Relaxed surfaces of Fe7Al (I4/mmm)

Miller indices refer to the conventional cell with roughly a = 4.1 Å, c = 11.5 Å. A slab's termination, or an adsorbate's site, needn't be the most stable one. Unless it was free, the lattice is the bulk crystal's, which may come from another functional.

A (001) slab with N added as an adsorbate (4 Al, 28 Fe and 1 N atoms, net moment 73.8 μB), relaxed in r2SCAN with the first 20 atoms held:
33
Lattice="4.0672 4.0672 0 -4.0672 4.0672 0 0 0 24.1374" pbc="T T F"
Al -2.034 2.034 5.893
Al 2.034 2.034 5.893
Fe 0 0 5.954
Fe 0 4.067 5.954
Fe 0 2.034 7.268
Fe -2.034 4.067 7.268
Fe 2.034 4.067 7.268
Fe 0 6.101 7.268
Fe 0 0 8.714
Fe -2.034 2.034 8.662
Fe 2.034 2.034 8.662
Fe 0 4.067 8.714
Fe 0 2.034 10.081
Fe -2.034 4.067 10.081
Fe 2.034 4.067 10.081
Fe 0 6.101 10.081
Al 0 0 11.556
Fe -2.034 2.034 11.556
Fe 2.034 2.034 11.556
Al 0 4.067 11.556
Fe -0.037 2.034 13.047
Fe -2.034 4.031 13.047
Fe 2.034 4.104 13.047
Fe 0.037 6.101 13.047
Fe 2.034 2.034 14.324
Fe 0 0 14.468
Fe 0 4.067 14.468
Fe -2.034 2.034 14.57
Fe 0.087 2.034 15.874
Fe 2.034 3.98 15.874
Fe -2.034 4.154 15.874
Fe -0.087 6.101 15.874
N 2.034 2.034 16.345

A (001) slab (4 Al and 28 Fe atoms, net moment 74.4 μB), relaxed in r2SCAN with the first 20 atoms held:
32
Lattice="4.0672 4.0672 0 -4.0672 4.0672 0 0 0 24.1374" pbc="T T F"
Al -2.034 2.034 5.893
Al 2.034 2.034 5.893
Fe 0 0 5.954
Fe 0 4.067 5.954
Fe 0 2.034 7.268
Fe -2.034 4.067 7.268
Fe 2.034 4.067 7.268
Fe 0 6.101 7.268
Fe 0 0 8.714
Fe -2.034 2.034 8.662
Fe 2.034 2.034 8.662
Fe 0 4.067 8.714
Fe 0 2.034 10.081
Fe -2.034 4.067 10.081
Fe 2.034 4.067 10.081
Fe 0 6.101 10.081
Al 0 0 11.556
Fe -2.034 2.034 11.556
Fe 2.034 2.034 11.556
Al 0 4.067 11.556
Fe -0.001 2.034 13.04
Fe -2.034 4.066 13.04
Fe 2.034 4.069 13.04
Fe 0.001 6.101 13.04
Fe 0 0 14.449
Fe 0 4.067 14.449
Fe -2.034 2.034 14.473
Fe 2.034 2.034 14.469
Fe 0.002 2.034 15.811
Fe -2.034 4.069 15.811
Fe 2.034 4.065 15.811
Fe -0.002 6.101 15.811
